Relaxed point defects in BeHg2Te3 (Imm2)

Each is one defect in a periodic cell, named by the atoms that it adds and removes. Nearby atoms may have rearranged, and its site needn't be the most stable one. Unless it was free, the lattice is the bulk crystal's, which may come from another functional.

One Hg vacancy (Be12Hg23Te36), relaxed in r2SCAN+rVV10:
71
Lattice="0 0 -12.6147 -13.061 0 0 -13.061 13.1088 -12.6147" pbc="T T T"
Hg -23.96 11.008 -22.153
Hg -19.591 11.019 -22.17
Hg -15.223 11.008 -22.153
Te -21.767 11.107 -20.374
Te -17.416 11.107 -20.374
Te -13.061 11.11 -20.359
Hg -13.061 8.523 -19.146
Hg -17.386 8.619 -19
Hg -8.736 8.619 -19
Te -19.591 8.552 -17.225
Te -15.196 8.552 -17.235
Te -10.926 8.552 -17.235
Be -15.218 6.505 -15.883
Be -10.904 6.505 -15.883
Be -6.53 6.539 -15.85
Hg -23.939 11.027 -15.878
Hg -15.244 11.027 -15.878
Hg -19.591 11.016 -15.826
Te -17.4 6.518 -14.586
Te -8.722 6.518 -14.586
Te -13.061 6.537 -14.545
Te -13.061 1.97 -14.115
Te -8.74 1.996 -14.117
Te -4.321 1.996 -14.117
Te -21.784 11.101 -14.052
Te -17.399 11.101 -14.052
Te -13.061 11.114 -14.081
Hg -17.38 4.433 -12.685
Hg -13.061 4.402 -12.689
Hg -8.742 4.433 -12.685
Hg -17.388 8.6 -12.698
Hg -8.734 8.6 -12.698
Hg -13.061 8.651 -12.7
Te -10.896 0.026 -11.385
Te -6.53 0.033 -11.413
Te -2.165 0.026 -11.385
Te -15.229 4.523 -10.893
Te -10.893 4.523 -10.893
Te -6.53 4.577 -10.935
Te -19.591 8.544 -10.927
Te -15.224 8.534 -10.904
Te -10.898 8.534 -10.904
Hg -6.53 2.138 -9.518
Be -15.143 6.536 -9.498
Be -10.979 6.536 -9.498
Be -19.591 6.557 -9.508
Hg -15.055 2.06 -9.419
Hg -11.067 2.06 -9.419
Te -17.396 6.525 -8.25
Te -8.726 6.525 -8.25
Te -13.061 6.326 -8.173
Te -8.726 2 -7.764
Te -4.335 2 -7.764
Te -13.061 2.209 -7.513
Be -8.715 0.006 -6.374
Be -4.346 0.006 -6.374
Be -13.061 0.052 -6.419
Hg -17.267 4.438 -6.306
Hg -8.855 4.438 -6.306
Te -10.881 0.04 -5.087
Te -6.53 0 -5.089
Te -2.18 0.04 -5.087
Te -14.936 4.634 -4.79
Te -11.186 4.634 -4.79
Te -6.53 4.568 -4.666
Hg -15.226 2.309 -3.328
Hg -10.896 2.309 -3.328
Hg -6.53 2.136 -3.243
Be -8.724 0.015 -0.075
Be -4.337 0.015 -0.075
Be 0 0 -0.07
